Relaxed structures: ZnSe0.25Te0.75/MgS on Zn0.79Cd0.21Se(110)

Each layer is strained to the substrate's lattice, and an alloy is one quasirandom cell.

Bulk ZnSe0.25Te0.75, strained in its (110) plane (4 Se, 12 Te and 16 Zn atoms), relaxed in r2SCAN+rVV10:
32
Lattice="8.1261 0 0 0 11.492 0 0 0 8.729" pbc="T T T"
Te 6.104 4.24 1.105
Se 2.017 4.256 1.116
Zn 0.092 5.727 1.091
Zn 3.965 5.714 1.103
Se 2.011 10.025 1.107
Te 6.11 10.056 1.107
Zn 3.954 11.456 1.092
Zn 0.105 0.034 1.187
Zn 1.947 2.906 3.176
Se 0.058 1.372 3.253
Te 4.021 1.375 3.258
Zn 6.195 2.778 3.266
Te 0.049 7.173 3.253
Te 4.009 7.167 3.26
Zn 6.089 8.646 3.264
Zn 2.032 8.819 3.278
Zn 0.111 0.069 5.355
Te 2.015 4.225 5.442
Te 6.115 4.237 5.436
Zn 4.049 5.78 5.446
Se 2.003 10.034 5.441
Te 6.111 10.061 5.441
Zn 3.941 11.473 5.45
Zn 0.019 5.822 5.456
Te 4.009 1.373 7.649
Zn 6.107 2.852 7.637
Zn 6.107 8.673 7.648
Zn 2.024 8.831 7.636
Te 0.056 1.35 7.654
Zn 2.019 3.002 7.747
Te 0.051 7.173 7.658
Te 4.019 7.172 7.652

Bulk MgS, strained in its (110) plane (MgS), relaxed in r2SCAN+rVV10:
{"group": "Imm2", "cell": {"a": 3.933, "b": 4.063, "c": 5.746}, "sites": [["Mg", "2a", 0, 0, 0.2524], ["S", "2b", 0, 0.5, 0.4976]]}

A superlattice of the two layers (32 Mg, 32 S, 8 Se, 24 Te and 32 Zn atoms), relaxed in r2SCAN:
128
Lattice="8.1261 0 0 0 11.492 0 0 0 33.1899" pbc="T T T"
Zn 3.977 0.096 0.952
Zn 0.086 5.848 0.984
Zn 3.975 5.825 1.008
Zn 0.082 0.184 1.081
Te 6.109 4.335 1.1
Se 2.016 4.352 1.079
Te 6.116 10.14 1.055
Se 2.008 10.16 1.123
Se 0.056 1.49 3.189
Te 4.026 1.478 3.172
Zn 1.954 3.028 3.151
Te 0.054 7.291 3.176
Te 4.008 7.285 3.188
Zn 6.192 2.898 3.272
Zn 6.091 8.772 3.25
Zn 2.033 8.954 3.279
Zn 0.111 0.191 5.299
Zn 3.948 0.105 5.386
Te 2.017 4.339 5.415
Te 6.112 4.362 5.427
Zn 0.023 5.939 5.386
Zn 4.044 5.904 5.384
Se 2.005 10.162 5.429
Te 6.115 10.181 5.422
Te 0.052 1.467 7.612
Te 4.015 1.491 7.601
Zn 6.109 2.978 7.633
Te 0.051 7.288 7.605
Te 4.02 7.294 7.601
Zn 6.11 8.793 7.636
Zn 2.023 8.947 7.625
Zn 2.021 3.11 7.726
Zn 3.958 0.083 9.776
Se 2.017 4.376 9.82
Te 6.105 4.36 9.831
Zn 0.093 5.848 9.774
Zn 3.965 5.832 9.776
Se 2.009 10.15 9.819
Te 6.108 10.165 9.835
Zn 0.096 0.151 9.879
Se 0.058 1.505 11.939
Te 4.016 1.5 11.949
Zn 1.95 3.044 11.902
Te 0.052 7.288 11.948
Te 4.004 7.28 11.944
Zn 6.189 2.898 12.008
Zn 6.086 8.755 12.009
Zn 2.032 8.94 11.998
Zn 0.095 0.201 14.026
Zn 3.956 0.121 14.145
Zn 4.053 5.899 14.128
Te 2.012 4.34 14.189
Te 6.112 4.349 14.188
Zn 0.009 5.944 14.152
Se 2.004 10.175 14.151
Te 6.111 10.179 14.184
Te 0.017 1.453 16.331
Te 4.045 7.294 16.325
Zn 2.024 8.92 16.323
Te 4.047 1.464 16.378
Te 0.018 7.289 16.364
Zn 6.101 3.03 16.454
Zn 2.025 3.06 16.489
Zn 6.1 8.854 16.456
S 2.032 9.98 18.445
S 6.092 4.24 18.468
S 2.033 4.251 18.5
Mg -0.001 5.599 18.547
Mg 4.063 5.612 18.526
S 6.093 9.984 18.511
Mg 0.004 11.327 18.556
Mg 4.059 11.325 18.582
Mg 2.032 2.73 20.432
Mg 6.094 2.734 20.417
Mg 2.03 8.472 20.396
Mg 6.095 8.466 20.437
S -0.001 1.346 20.473
S 4.063 1.348 20.491
S 0 7.086 20.48
S 4.062 7.086 20.472
S 2.031 4.203 22.402
S 6.094 4.205 22.389
Mg 0.001 5.603 22.43
Mg 4.061 5.604 22.425
S 2.031 9.945 22.378
S 6.095 9.951 22.398
Mg 4.061 11.348 22.432
Mg 0.001 11.351 22.426
S 0.001 1.33 24.386
S 4.061 1.332 24.384
Mg 2.031 2.734 24.368
Mg 6.094 2.732 24.353
S 0.001 7.08 24.382
S 4.061 7.079 24.381
Mg 2.03 8.485 24.358
Mg 6.094 8.478 24.359
S 2.031 4.201 26.333
S 6.094 4.206 26.313
Mg 0.001 5.606 26.341
Mg 4.061 5.607 26.344
S 2.03 9.946 26.333
S 6.095 9.954 26.315
Mg 4.061 11.349 26.341
Mg 0.001 11.353 26.352
S 4.066 1.328 28.3
S 8.123 1.324 28.324
Mg 2.031 2.722 28.292
Mg 6.095 2.734 28.269
S 4.066 7.079 28.307
S 8.123 7.077 28.301
Mg 2.03 8.475 28.302
Mg 6.096 8.481 28.268
S 2.033 4.214 30.236
S 6.093 4.215 30.222
S 6.096 9.952 30.225
Mg 0.01 5.598 30.262
Mg 4.053 5.606 30.274
S 2.032 9.948 30.267
Mg 0.01 11.342 30.3
Mg 4.055 11.337 30.259
Mg 6.097 2.666 32.119
Mg 6.099 8.403 32.126
S 0.043 1.37 32.239
S 4.022 1.367 32.18
Mg 2.031 2.794 32.219
S 0.046 7.104 32.2
S 4.02 7.102 32.227
Mg 2.029 8.548 32.276
